Relaxed structures from a DFT study of the reaction O-Si(SiCl3)Cl2* + H2O → O-Si(SiCl3)Cl(OH)* + HCl (co-reactant's ligand exchange; following O-H* + Si2Cl6 → O-Si(SiCl3)Cl2* + HCl; the grafted Si is bonded to one O of the surface; SiCl3 = trichlorosilyl) on amorphous InGaZnO4 with 6.9 OH per nm²

They can include metastable forms and reference structures, such as a clean host or a free molecule. Learned potentials proposed many of the starting structures, and made any amorphous part.

A slab (Cl5Ga12H15In12O56Si2Zn12), relaxed in r2SCAN+rVV10 with the first 49 atoms held:
114
Lattice="10.829 0 0 0.3179 10.7511 0 0 0 30" pbc="T T F"
H 6.159 1.301 6.038
H 9.985 6.903 6
O 6.706 1.677 6.732
H 1.832 8.44 6.737
O 10.09 6.826 6.95
O 8.868 9.608 7.05
H 6.772 5.285 7.134
O 2.513 8.651 7.381
H 3.297 10.146 7.561
Zn 3.717 7.121 7.902
Zn 6.086 3.032 8.03
O 6.423 4.947 7.963
O 2.601 5.678 8.016
In 7.698 0.346 8.124
Zn 0.766 6.134 8.088
Ga 9.493 8.29 8.071
O 3.888 10.652 8.162
O 5.386 7.717 8.442
O 4.489 2.702 9.114
O 0.259 7.92 9.051
O 1.716 3.176 9.243
Zn 1.709 9.127 9.236
Ga 4.83 9.322 9.173
O 7.258 2.042 9.269
In 2.622 1.39 9.402
H 9.552 5.044 9.396
O 10.501 5.272 9.447
O 8.415 7.617 9.45
O 6.345 10.305 9.376
In 3.377 4.463 9.578
In 6.727 6.307 9.645
O 9.246 10.39 9.787
O 0.994 0.127 9.881
O 3.435 8.628 10.243
In 5.629 1.426 10.6
O 8.09 4.944 10.619
O 4.987 5.459 10.582
Ga 10.218 0.599 10.681
O 9.913 2.411 10.734
Zn 8.079 2.971 10.749
In 10.23 7.105 10.838
In 7.68 9.351 10.783
In 0.573 3.853 10.89
O 3.678 0.929 11.12
O 2.184 5.177 11.183
Zn 4.381 7.154 11.381
O 6.286 7.765 11.385
O 6.467 2.804 11.964
Zn 2.419 8.978 11.968
O 0.552 8.527 11.862
O 6.574 0.075 11.954
O 1.537 2.367 12.138
O 10.4 5.532 12.207
Zn 5.67 4.575 12.283
Ga 8.684 4.974 12.432
O 9.97 0.345 12.522
O 8.761 8.306 12.478
Ga 2.913 1.19 12.874
O 3.321 7.308 12.911
Ga 7.103 7.529 13.053
Ga 10.283 9.347 13.12
O 8.904 3.3 13.222
O 7.185 5.705 13.219
In 2.326 5.403 13.277
O 3.079 10.103 13.315
In 10.753 2.138 13.481
In 6.624 1.285 13.566
O 4.271 4.56 13.65
O 4.512 1.622 13.876
Zn 4.119 8.62 14.138
O 6.037 8.453 14.212
O 1.661 1.336 14.463
O 0.967 4.061 14.548
Ga 4.745 3.21 14.773
O 1.411 6.562 14.829
O 10.909 9.497 14.813
O 7.948 10.709 14.831
Ga 8.447 3.439 15.024
O 6.64 2.926 15.114
H 1.873 7.334 15.218
Zn 1.858 10.297 15.2
O 9.743 2.173 15.506
Ga 7.018 9.281 15.53
O 9.144 5.038 15.551
O 2.949 8.726 15.718
Ga 0.277 5.391 15.765
O 8.274 8.031 15.95
In 1.498 2.558 16.114
Zn 8.886 0.606 16.184
O 3.644 3.071 16.277
Zn 10.269 8.542 16.309
Cl 4.928 6.221 16.47
H 3.279 8.63 16.618
Ga 8.623 6.403 16.687
H 5.126 10.164 16.698
H 6.847 1.953 16.818
O 6.01 9.866 16.943
O 1.446 0.678 17.035
H 3.814 3.729 16.964
O 10.428 6.744 16.974
O 0.997 4.296 17.196
H 6.627 0.546 17.409
O 7.27 1.301 17.41
O 10.048 10.153 17.445
H 0.643 0.419 17.512
O 7.505 5.806 17.982
H 0.584 4.377 18.06
H 9.533 10.031 18.249
Si 5.952 5.974 18.251
Cl 5.182 4.258 19.083
Cl 3.811 8.81 19.154
Si 5.48 7.761 19.707
Cl 7.099 9.001 19.843
Cl 5.135 7.017 21.575

A slab (Cl5Ga12H15In12O56Si2Zn12), relaxed in r2SCAN+rVV10 with the first 49 atoms held:
114
Lattice="10.829 0 0 0.3179 10.7511 0 0 0 30" pbc="T T F"
H 6.159 1.301 6.038
H 9.985 6.903 6
O 6.706 1.677 6.732
H 1.832 8.44 6.737
O 10.09 6.826 6.95
O 8.868 9.608 7.05
H 6.772 5.285 7.134
O 2.513 8.651 7.381
H 3.297 10.146 7.561
Zn 3.717 7.121 7.902
Zn 6.086 3.032 8.03
O 6.423 4.947 7.963
O 2.601 5.678 8.016
In 7.698 0.346 8.124
Zn 0.766 6.134 8.088
Ga 9.493 8.29 8.071
O 3.888 10.652 8.162
O 5.386 7.717 8.442
O 4.489 2.702 9.114
O 0.259 7.92 9.051
O 1.716 3.176 9.243
Zn 1.709 9.127 9.236
Ga 4.83 9.322 9.173
O 7.258 2.042 9.269
In 2.622 1.39 9.402
H 9.552 5.044 9.396
O 10.501 5.272 9.447
O 8.415 7.617 9.45
O 6.345 10.305 9.376
In 3.377 4.463 9.578
In 6.727 6.307 9.645
O 9.246 10.39 9.787
O 0.994 0.127 9.881
O 3.435 8.628 10.243
In 5.629 1.426 10.6
O 8.09 4.944 10.619
O 4.987 5.459 10.582
Ga 10.218 0.599 10.681
O 9.913 2.411 10.734
Zn 8.079 2.971 10.749
In 10.23 7.105 10.838
In 7.68 9.351 10.783
In 0.573 3.853 10.89
O 3.678 0.929 11.12
O 2.184 5.177 11.183
Zn 4.381 7.154 11.381
O 6.286 7.765 11.385
O 6.467 2.804 11.964
Zn 2.419 8.978 11.968
O 0.558 8.507 11.892
O 6.588 0.08 11.955
O 1.538 2.363 12.121
O 10.396 5.533 12.21
Zn 5.67 4.574 12.285
Ga 8.675 4.977 12.436
O 9.966 0.347 12.521
O 8.762 8.315 12.459
Ga 2.9 1.191 12.866
O 3.315 7.317 12.912
Ga 7.105 7.541 13.074
Ga 10.271 9.344 13.1
O 8.9 3.305 13.219
O 7.181 5.713 13.222
In 2.313 5.429 13.276
O 3.05 10.111 13.316
In 10.758 2.17 13.454
In 6.56 1.26 13.58
O 4.256 4.572 13.642
O 4.474 1.641 13.866
O 6.014 8.494 14.177
Zn 4.103 8.631 14.162
O 1.648 1.343 14.458
O 0.971 4.065 14.539
Ga 4.721 3.224 14.768
O 1.344 6.596 14.815
O 10.793 9.631 14.843
O 7.485 0 14.968
Ga 8.422 3.365 15.025
O 6.609 2.903 15.097
Zn 1.874 10.306 15.19
H 1.872 7.297 15.26
O 9.755 2.12 15.451
O 9.129 4.94 15.604
O 8.334 7.93 15.627
Ga 7 9.206 15.571
O 2.881 8.705 15.714
Zn 9.192 0.343 15.81
Ga 0.257 5.364 15.76
In 1.499 2.553 16.111
O 3.63 3.087 16.277
Zn 10.298 8.465 16.29
Cl 4.844 6.22 16.381
Ga 8.581 6.398 16.588
H 3.345 8.778 16.559
H 6.665 1.76 16.709
H 3.785 3.769 16.944
O 1.382 0.672 17.018
O 10.387 6.701 16.963
O 5.908 9.309 17.009
O 1.001 4.289 17.192
O 9.962 10.071 17.398
H 0.609 0.431 17.549
O 6.899 1.291 17.53
H 6.063 10.156 17.45
O 7.429 6.053 17.937
H 0.584 4.373 18.054
H 9.272 10.032 18.067
H 6.673 1.91 18.232
Si 5.865 6.146 18.175
Cl 5.213 4.366 19.026
Cl 3.563 8.89 19.099
Si 5.246 7.874 19.652
Cl 6.794 9.158 20.031
Cl 4.816 6.99 21.45

A slab (Cl5Ga12H15In12O56Si2Zn12), relaxed in r2SCAN+rVV10 with the first 49 atoms held:
114
Lattice="10.829 0 0 0.3179 10.7511 0 0 0 30" pbc="T T F"
H 6.159 1.301 6.038
H 9.985 6.903 6
O 6.706 1.677 6.732
H 1.832 8.44 6.737
O 10.09 6.826 6.95
O 8.868 9.608 7.05
H 6.772 5.285 7.134
O 2.513 8.651 7.381
H 3.297 10.146 7.561
Zn 3.717 7.121 7.902
Zn 6.086 3.032 8.03
O 6.423 4.947 7.963
O 2.601 5.678 8.016
In 7.698 0.346 8.124
Zn 0.766 6.134 8.088
Ga 9.493 8.29 8.071
O 3.888 10.652 8.162
O 5.386 7.717 8.442
O 4.489 2.702 9.114
O 0.259 7.92 9.051
O 1.716 3.176 9.243
Zn 1.709 9.127 9.236
Ga 4.83 9.322 9.173
O 7.258 2.042 9.269
In 2.622 1.39 9.402
H 9.552 5.044 9.396
O 10.501 5.272 9.447
O 8.415 7.617 9.45
O 6.345 10.305 9.376
In 3.377 4.463 9.578
In 6.727 6.307 9.645
O 9.246 10.39 9.787
O 0.994 0.127 9.881
O 3.435 8.628 10.243
In 5.629 1.426 10.6
O 8.09 4.944 10.619
O 4.987 5.459 10.582
Ga 10.218 0.599 10.681
O 9.913 2.411 10.734
Zn 8.079 2.971 10.749
In 10.23 7.105 10.838
In 7.68 9.351 10.783
In 0.573 3.853 10.89
O 3.678 0.929 11.12
O 2.184 5.177 11.183
Zn 4.381 7.154 11.381
O 6.286 7.765 11.385
O 6.467 2.804 11.964
Zn 2.419 8.978 11.968
O 0.565 8.496 11.891
O 6.611 0.088 11.974
O 1.534 2.354 12.104
O 10.381 5.52 12.206
Zn 5.677 4.575 12.291
O 9.967 0.338 12.522
Ga 8.67 4.938 12.472
O 8.767 8.316 12.475
Ga 2.9 1.191 12.863
O 3.328 7.325 12.915
Ga 7.105 7.535 13.053
Ga 10.287 9.337 13.096
O 7.177 5.718 13.22
O 8.88 3.284 13.296
In 2.32 5.435 13.268
O 3.064 10.104 13.314
In 10.749 2.188 13.432
In 6.589 1.303 13.588
O 4.25 4.584 13.631
O 4.47 1.63 13.857
O 6.052 8.495 14.182
Zn 4.129 8.636 14.156
O 1.642 1.334 14.432
O 1.007 4.083 14.513
Ga 4.709 3.221 14.743
O 1.342 6.63 14.792
O 10.797 9.614 14.848
O 6.585 2.967 14.996
O 7.459 0.083 15.092
Ga 8.442 3.354 15.178
H 1.881 7.314 15.25
Zn 1.907 10.303 15.177
O 9.854 2.117 15.449
O 9.173 5.027 15.49
Ga 6.964 9.264 15.591
Ga 0.278 5.383 15.722
O 2.9 8.696 15.715
Zn 9.268 0.333 15.751
O 8.306 8.04 15.867
In 1.471 2.545 16.082
O 3.613 3.111 16.261
Cl 4.887 6.235 16.4
Zn 10.333 8.495 16.359
H 3.411 8.799 16.529
Ga 8.626 6.408 16.582
H 3.69 3.875 16.846
O 5.676 9.342 16.88
O 1.457 0.666 17.012
O 10.42 6.711 16.98
H 7.031 2.751 17.131
O 0.996 4.295 17.161
O 7.924 3.094 17.29
H 5.604 10.208 17.291
O 10.066 10.143 17.412
H 0.676 0.413 17.526
H 7.78 3.97 17.701
O 7.471 5.792 17.873
H 0.577 4.388 18.021
H 9.406 10.076 18.109
Si 5.928 6.109 18.168
Cl 5.128 4.465 19.123
Cl 3.846 8.921 19.355
Si 5.615 7.944 19.609
Cl 7.21 9.238 19.626
Cl 5.581 7.144 21.495

A slab (Cl5Ga12H13In12O55Si2Zn12), relaxed in r2SCAN+rVV10 with the first 49 atoms held:
111
Lattice="10.829 0 0 0.3179 10.7511 0 0 0 30" pbc="T T F"
H 6.159 1.301 6.038
H 9.985 6.903 6
O 6.706 1.677 6.732
H 1.832 8.44 6.737
O 10.09 6.826 6.95
O 8.868 9.608 7.05
H 6.772 5.285 7.134
O 2.513 8.651 7.381
H 3.297 10.146 7.561
Zn 3.717 7.121 7.902
Zn 6.086 3.032 8.03
O 6.423 4.947 7.963
O 2.601 5.678 8.016
In 7.698 0.346 8.124
Zn 0.766 6.134 8.088
Ga 9.493 8.29 8.071
O 3.888 10.652 8.162
O 5.386 7.717 8.442
O 4.489 2.702 9.114
O 0.259 7.92 9.051
O 1.716 3.176 9.243
Zn 1.709 9.127 9.236
Ga 4.83 9.322 9.173
O 7.258 2.042 9.269
In 2.622 1.39 9.402
H 9.552 5.044 9.396
O 10.501 5.272 9.447
O 8.415 7.617 9.45
O 6.345 10.305 9.376
In 3.377 4.463 9.578
In 6.727 6.307 9.645
O 9.246 10.39 9.787
O 0.994 0.127 9.881
O 3.435 8.628 10.243
In 5.629 1.426 10.6
O 8.09 4.944 10.619
O 4.987 5.459 10.582
Ga 10.218 0.599 10.681
O 9.913 2.411 10.734
Zn 8.079 2.971 10.749
In 10.23 7.105 10.838
In 7.68 9.351 10.783
In 0.573 3.853 10.89
O 3.678 0.929 11.12
O 2.184 5.177 11.183
Zn 4.381 7.154 11.381
O 6.286 7.765 11.385
O 6.467 2.804 11.964
Zn 2.419 8.978 11.968
O 0.567 8.502 11.884
O 6.619 0.09 11.978
O 1.529 2.358 12.124
O 10.4 5.545 12.212
Zn 5.664 4.559 12.276
Ga 8.675 4.987 12.43
O 8.765 8.323 12.441
O 9.967 0.35 12.522
Ga 2.896 1.198 12.865
O 3.308 7.313 12.913
Ga 7.113 7.538 13.069
Ga 10.277 9.344 13.073
O 8.924 3.332 13.212
O 7.172 5.716 13.213
In 2.289 5.422 13.273
O 3.035 10.112 13.326
In 10.756 2.183 13.477
In 6.522 1.229 13.628
O 4.208 4.522 13.582
O 4.45 1.631 13.888
O 6.017 8.581 14.119
Zn 4.086 8.614 14.162
O 1.657 1.368 14.468
O 0.955 4.042 14.557
Ga 4.737 3.238 14.761
O 1.299 6.57 14.813
O 10.769 9.647 14.823
O 6.6 2.932 14.996
Ga 8.394 3.359 15.008
O 7.328 0.028 15.215
H 1.833 7.281 15.232
Zn 1.849 10.337 15.174
O 9.682 2.073 15.414
O 8.399 7.846 15.435
Ga 7.071 9.092 15.528
O 9.106 4.91 15.647
O 2.809 8.708 15.689
Zn 9.178 0.305 15.8
Ga 0.224 5.319 15.784
Cl 4.912 6.255 15.91
In 1.619 2.583 16.126
Zn 10.36 8.412 16.222
O 3.699 3.134 16.302
Ga 8.571 6.399 16.583
H 3.09 8.677 16.608
O 1.439 0.686 17.005
H 3.998 3.697 17.041
O 10.379 6.692 16.97
O 6.143 8.584 17.111
O 0.835 4.19 17.224
O 9.958 9.991 17.36
H 0.706 0.473 17.596
H 5.641 9.274 17.573
Si 5.755 6.778 17.749
O 7.307 6.399 17.861
H 1.196 4.593 18.02
H 9.359 9.899 18.105
Cl 5.043 4.816 18.69
Cl 2.311 7.12 18.754
Cl 4.141 9.776 19.131
Si 4.218 7.693 19.282
Cl 4.569 7.269 21.234

A slab (Cl5Ga12H13In12O55Si2Zn12), relaxed in r2SCAN+rVV10 with the first 49 atoms held:
111
Lattice="10.829 0 0 0.3179 10.7511 0 0 0 30" pbc="T T F"
H 6.159 1.301 6.038
H 9.985 6.903 6
O 6.706 1.677 6.732
H 1.832 8.44 6.737
O 10.09 6.826 6.95
O 8.868 9.608 7.05
H 6.772 5.285 7.134
O 2.513 8.651 7.381
H 3.297 10.146 7.561
Zn 3.717 7.121 7.902
Zn 6.086 3.032 8.03
O 6.423 4.947 7.963
O 2.601 5.678 8.016
In 7.698 0.346 8.124
Zn 0.766 6.134 8.088
Ga 9.493 8.29 8.071
O 3.888 10.652 8.162
O 5.386 7.717 8.442
O 4.489 2.702 9.114
O 0.259 7.92 9.051
O 1.716 3.176 9.243
Zn 1.709 9.127 9.236
Ga 4.83 9.322 9.173
O 7.258 2.042 9.269
In 2.622 1.39 9.402
H 9.552 5.044 9.396
O 10.501 5.272 9.447
O 8.415 7.617 9.45
O 6.345 10.305 9.376
In 3.377 4.463 9.578
In 6.727 6.307 9.645
O 9.246 10.39 9.787
O 0.994 0.127 9.881
O 3.435 8.628 10.243
In 5.629 1.426 10.6
O 8.09 4.944 10.619
O 4.987 5.459 10.582
Ga 10.218 0.599 10.681
O 9.913 2.411 10.734
Zn 8.079 2.971 10.749
In 10.23 7.105 10.838
In 7.68 9.351 10.783
In 0.573 3.853 10.89
O 3.678 0.929 11.12
O 2.184 5.177 11.183
Zn 4.381 7.154 11.381
O 6.286 7.765 11.385
O 6.467 2.804 11.964
Zn 2.419 8.978 11.968
O 0.559 8.508 11.886
O 6.599 0.083 11.969
O 1.537 2.361 12.121
O 10.398 5.539 12.209
Zn 5.667 4.567 12.291
Ga 8.678 4.98 12.433
O 9.965 0.345 12.524
O 8.76 8.314 12.471
Ga 2.895 1.191 12.866
O 3.312 7.318 12.909
Ga 7.097 7.535 13.063
Ga 10.276 9.34 13.093
O 8.912 3.313 13.21
O 7.183 5.713 13.22
In 2.309 5.428 13.276
O 3.05 10.109 13.32
In 10.754 2.18 13.453
In 6.542 1.261 13.602
O 4.246 4.576 13.64
O 4.456 1.647 13.871
O 6.016 8.482 14.172
Zn 4.097 8.622 14.169
O 1.626 1.332 14.456
O 0.969 4.059 14.536
Ga 4.726 3.234 14.773
O 1.324 6.594 14.808
O 10.772 9.614 14.847
O 6.603 2.951 15.021
Ga 8.404 3.374 15.013
O 7.422 0.023 15.062
Zn 1.873 10.298 15.194
H 1.854 7.29 15.26
O 9.728 2.116 15.445
O 9.121 4.957 15.58
Ga 6.941 9.208 15.597
Zn 9.207 0.317 15.747
O 2.861 8.686 15.714
Ga 0.244 5.358 15.753
O 8.285 7.967 15.789
In 1.508 2.551 16.106
O 3.628 3.082 16.277
Zn 10.275 8.465 16.323
Cl 4.867 6.198 16.38
H 3.357 8.766 16.54
Ga 8.572 6.372 16.631
O 5.678 9.297 16.901
O 1.4 0.669 17.02
H 3.805 3.725 16.976
O 10.38 6.692 16.973
O 0.98 4.278 17.185
H 5.651 10.154 17.337
O 9.988 10.106 17.396
H 0.619 0.426 17.538
H 0.566 4.361 18.048
O 7.423 5.925 17.955
H 9.334 10.031 18.097
Si 5.861 6.09 18.187
Cl 5.098 4.389 19.075
Cl 3.613 8.841 19.225
Si 5.364 7.875 19.638
Cl 6.92 9.206 19.801
Cl 5.158 7.066 21.507

A slab (Cl4Ga12H14In12O56Si2Zn12), relaxed in r2SCAN+rVV10 with the first 49 atoms held:
112
Lattice="10.829 0 0 0.3179 10.7511 0 0 0 30" pbc="T T F"
H 6.159 1.301 6.038
H 9.985 6.903 6
O 6.706 1.677 6.732
H 1.832 8.44 6.737
O 10.09 6.826 6.95
O 8.868 9.608 7.05
H 6.772 5.285 7.134
O 2.513 8.651 7.381
H 3.297 10.146 7.561
Zn 3.717 7.121 7.902
Zn 6.086 3.032 8.03
O 6.423 4.947 7.963
O 2.601 5.678 8.016
In 7.698 0.346 8.124
Zn 0.766 6.134 8.088
Ga 9.493 8.29 8.071
O 3.888 10.652 8.162
O 5.386 7.717 8.442
O 4.489 2.702 9.114
O 0.259 7.92 9.051
O 1.716 3.176 9.243
Zn 1.709 9.127 9.236
Ga 4.83 9.322 9.173
O 7.258 2.042 9.269
In 2.622 1.39 9.402
H 9.552 5.044 9.396
O 10.501 5.272 9.447
O 8.415 7.617 9.45
O 6.345 10.305 9.376
In 3.377 4.463 9.578
In 6.727 6.307 9.645
O 9.246 10.39 9.787
O 0.994 0.127 9.881
O 3.435 8.628 10.243
In 5.629 1.426 10.6
O 8.09 4.944 10.619
O 4.987 5.459 10.582
Ga 10.218 0.599 10.681
O 9.913 2.411 10.734
Zn 8.079 2.971 10.749
In 10.23 7.105 10.838
In 7.68 9.351 10.783
In 0.573 3.853 10.89
O 3.678 0.929 11.12
O 2.184 5.177 11.183
Zn 4.381 7.154 11.381
O 6.286 7.765 11.385
O 6.467 2.804 11.964
Zn 2.419 8.978 11.968
O 0.556 8.513 11.883
O 6.59 0.078 11.971
O 1.541 2.356 12.109
O 10.394 5.54 12.208
Zn 5.669 4.567 12.29
Ga 8.673 4.983 12.436
O 9.957 0.347 12.523
O 8.753 8.318 12.481
Ga 2.897 1.187 12.87
O 3.316 7.315 12.908
Ga 7.089 7.542 13.071
Ga 10.272 9.344 13.092
O 8.905 3.314 13.212
O 7.178 5.72 13.216
In 2.319 5.415 13.271
O 3.063 10.097 13.326
In 10.752 2.189 13.438
In 6.549 1.268 13.597
O 4.247 4.562 13.63
O 4.458 1.638 13.884
O 6.024 8.472 14.223
Zn 4.105 8.601 14.169
O 1.613 1.318 14.438
O 0.963 4.05 14.508
Ga 4.726 3.231 14.779
O 1.329 6.587 14.781
O 10.776 9.612 14.844
O 6.606 2.943 15.016
Ga 8.405 3.383 15.02
O 7.443 0.029 15.051
H 1.86 7.274 15.242
Zn 1.881 10.281 15.18
O 9.74 2.13 15.449
O 9.12 4.977 15.559
Ga 6.972 9.226 15.619
Zn 9.227 0.327 15.742
Ga 0.243 5.354 15.721
O 2.876 8.665 15.717
O 8.29 7.98 15.854
In 1.476 2.528 16.094
O 3.584 3.098 16.255
Zn 10.289 8.471 16.331
Cl 5.02 5.956 16.42
H 3.325 8.72 16.569
Ga 8.607 6.368 16.665
H 3.65 3.86 16.846
O 1.413 0.64 16.998
O 10.423 6.695 16.953
O 5.801 9.455 17.016
O 0.95 4.261 17.15
H 5.668 10.382 17.242
O 10.019 10.123 17.392
H 0.64 0.386 17.523
H 0.57 4.371 18.026
O 7.541 5.91 18.036
H 9.384 10.068 18.111
Si 5.986 6.17 18.286
H 5.619 8.369 18.265
Cl 6.09 2.681 18.723
O 5.542 7.59 18.881
Cl 3.256 4.144 19.591
Si 5.296 4.368 19.59
Cl 5.94 4.477 21.517

A slab (Cl4Ga12H14In12O56Si2Zn12), relaxed in r2SCAN+rVV10 with the first 49 atoms held:
112
Lattice="10.829 0 0 0.3179 10.7511 0 0 0 30" pbc="T T F"
H 6.159 1.301 6.038
H 9.985 6.903 6
O 6.706 1.677 6.732
H 1.832 8.44 6.737
O 10.09 6.826 6.95
O 8.868 9.608 7.05
H 6.772 5.285 7.134
O 2.513 8.651 7.381
H 3.297 10.146 7.561
Zn 3.717 7.121 7.902
Zn 6.086 3.032 8.03
O 6.423 4.947 7.963
O 2.601 5.678 8.016
In 7.698 0.346 8.124
Zn 0.766 6.134 8.088
Ga 9.493 8.29 8.071
O 3.888 10.652 8.162
O 5.386 7.717 8.442
O 4.489 2.702 9.114
O 0.259 7.92 9.051
O 1.716 3.176 9.243
Zn 1.709 9.127 9.236
Ga 4.83 9.322 9.173
O 7.258 2.042 9.269
In 2.622 1.39 9.402
H 9.552 5.044 9.396
O 10.501 5.272 9.447
O 8.415 7.617 9.45
O 6.345 10.305 9.376
In 3.377 4.463 9.578
In 6.727 6.307 9.645
O 9.246 10.39 9.787
O 0.994 0.127 9.881
O 3.435 8.628 10.243
In 5.629 1.426 10.6
O 8.09 4.944 10.619
O 4.987 5.459 10.582
Ga 10.218 0.599 10.681
O 9.913 2.411 10.734
Zn 8.079 2.971 10.749
In 10.23 7.105 10.838
In 7.68 9.351 10.783
In 0.573 3.853 10.89
O 3.678 0.929 11.12
O 2.184 5.177 11.183
Zn 4.381 7.154 11.381
O 6.286 7.765 11.385
O 6.467 2.804 11.964
Zn 2.419 8.978 11.968
O 0.558 8.51 11.883
O 6.583 0.075 11.967
O 1.547 2.355 12.114
O 10.395 5.532 12.205
Zn 5.668 4.575 12.293
Ga 8.676 4.976 12.44
O 9.974 0.343 12.526
O 8.755 8.322 12.475
Ga 2.903 1.182 12.871
O 3.307 7.311 12.903
Ga 7.095 7.544 13.073
Ga 10.279 9.339 13.1
O 8.902 3.286 13.187
O 7.178 5.719 13.215
In 2.309 5.422 13.276
O 3.062 10.095 13.334
In 10.767 2.182 13.446
In 6.566 1.291 13.574
O 4.263 4.598 13.661
O 4.468 1.648 13.87
O 6.011 8.479 14.218
Zn 4.093 8.59 14.17
O 1.639 1.328 14.455
O 0.992 4.055 14.518
O 1.254 6.609 14.748
Ga 4.739 3.235 14.768
O 10.793 9.603 14.851
O 7.509 0.059 14.982
O 6.612 2.948 15.019
Ga 8.412 3.366 14.999
H 1.789 7.318 15.178
Zn 1.883 10.294 15.209
O 9.759 2.141 15.448
O 9.135 4.975 15.457
Ga 7.036 9.267 15.539
Zn 9.277 0.332 15.74
Ga 0.219 5.36 15.718
O 8.317 7.972 15.684
O 2.822 8.628 15.681
In 1.528 2.567 16.095
O 3.644 3.116 16.273
Zn 10.261 8.446 16.328
Ga 8.508 6.353 16.52
H 3.168 8.449 16.563
O 1.429 0.678 17.008
H 3.845 3.727 16.998
O 10.307 6.661 16.961
O 6.03 9.48 17.051
O 0.957 4.29 17.151
H 5.197 8.204 17.326
H 5.77 10.378 17.273
O 4.833 7.272 17.448
O 10.002 10.102 17.38
O 7.119 5.746 17.492
H 0.669 0.436 17.555
H 0.577 4.403 18.027
H 9.341 10.036 18.076
Si 5.851 6.327 18.277
Cl 4.718 4.718 18.921
Cl 8.557 8.15 19.693
Si 6.654 7.48 20.153
Cl 5.511 9.108 20.626
Cl 6.826 6.304 21.814

A slab (Cl4Ga12H14In12O56Si2Zn12), relaxed in r2SCAN+rVV10 with the first 49 atoms held:
112
Lattice="10.829 0 0 0.3179 10.7511 0 0 0 30" pbc="T T F"
H 6.159 1.301 6.038
H 9.985 6.903 6
O 6.706 1.677 6.732
H 1.832 8.44 6.737
O 10.09 6.826 6.95
O 8.868 9.608 7.05
H 6.772 5.285 7.134
O 2.513 8.651 7.381
H 3.297 10.146 7.561
Zn 3.717 7.121 7.902
Zn 6.086 3.032 8.03
O 6.423 4.947 7.963
O 2.601 5.678 8.016
In 7.698 0.346 8.124
Zn 0.766 6.134 8.088
Ga 9.493 8.29 8.071
O 3.888 10.652 8.162
O 5.386 7.717 8.442
O 4.489 2.702 9.114
O 0.259 7.92 9.051
O 1.716 3.176 9.243
Zn 1.709 9.127 9.236
Ga 4.83 9.322 9.173
O 7.258 2.042 9.269
In 2.622 1.39 9.402
H 9.552 5.044 9.396
O 10.501 5.272 9.447
O 8.415 7.617 9.45
O 6.345 10.305 9.376
In 3.377 4.463 9.578
In 6.727 6.307 9.645
O 9.246 10.39 9.787
O 0.994 0.127 9.881
O 3.435 8.628 10.243
In 5.629 1.426 10.6
O 8.09 4.944 10.619
O 4.987 5.459 10.582
Ga 10.218 0.599 10.681
O 9.913 2.411 10.734
Zn 8.079 2.971 10.749
In 10.23 7.105 10.838
In 7.68 9.351 10.783
In 0.573 3.853 10.89
O 3.678 0.929 11.12
O 2.184 5.177 11.183
Zn 4.381 7.154 11.381
O 6.286 7.765 11.385
O 6.467 2.804 11.964
Zn 2.419 8.978 11.968
O 0.558 8.509 11.885
O 6.581 0.075 11.966
O 1.548 2.356 12.115
O 10.395 5.533 12.206
Zn 5.669 4.576 12.293
Ga 8.677 4.975 12.441
O 9.975 0.343 12.527
O 8.755 8.322 12.475
Ga 2.905 1.181 12.872
O 3.307 7.31 12.903
Ga 7.095 7.542 13.072
Ga 10.279 9.339 13.101
O 8.903 3.287 13.19
O 7.18 5.719 13.215
In 2.312 5.419 13.277
O 3.065 10.093 13.334
In 10.768 2.183 13.447
In 6.569 1.292 13.572
O 4.266 4.598 13.662
O 4.471 1.645 13.873
O 6.015 8.476 14.219
Zn 4.096 8.587 14.169
O 1.64 1.325 14.454
O 0.988 4.052 14.519
Ga 4.742 3.234 14.769
O 1.278 6.596 14.769
O 10.795 9.598 14.852
O 7.517 0.054 14.974
O 6.614 2.947 15.021
Ga 8.414 3.366 15.002
H 1.804 7.317 15.191
Zn 1.886 10.292 15.208
O 9.761 2.14 15.448
O 9.136 4.975 15.465
Ga 7.037 9.269 15.54
Zn 9.279 0.331 15.74
Ga 0.223 5.357 15.726
O 8.315 7.975 15.708
O 2.829 8.629 15.684
In 1.529 2.564 16.094
O 3.644 3.12 16.272
Zn 10.262 8.446 16.334
Ga 8.511 6.35 16.532
H 3.177 8.448 16.564
O 1.434 0.675 17.007
H 3.838 3.741 16.99
O 10.312 6.661 16.965
O 6.023 9.505 17.044
O 0.956 4.282 17.156
H 5.708 10.398 17.212
H 5.214 8.216 17.314
O 4.854 7.281 17.433
O 10.009 10.106 17.382
O 7.127 5.741 17.509
H 0.673 0.432 17.553
H 0.58 4.391 18.033
H 9.348 10.045 18.079
Si 5.854 6.333 18.279
Cl 4.701 4.734 18.916
Cl 8.537 8.179 19.699
Si 6.644 7.48 20.163
Cl 5.484 9.086 20.661
Cl 6.841 6.286 21.806
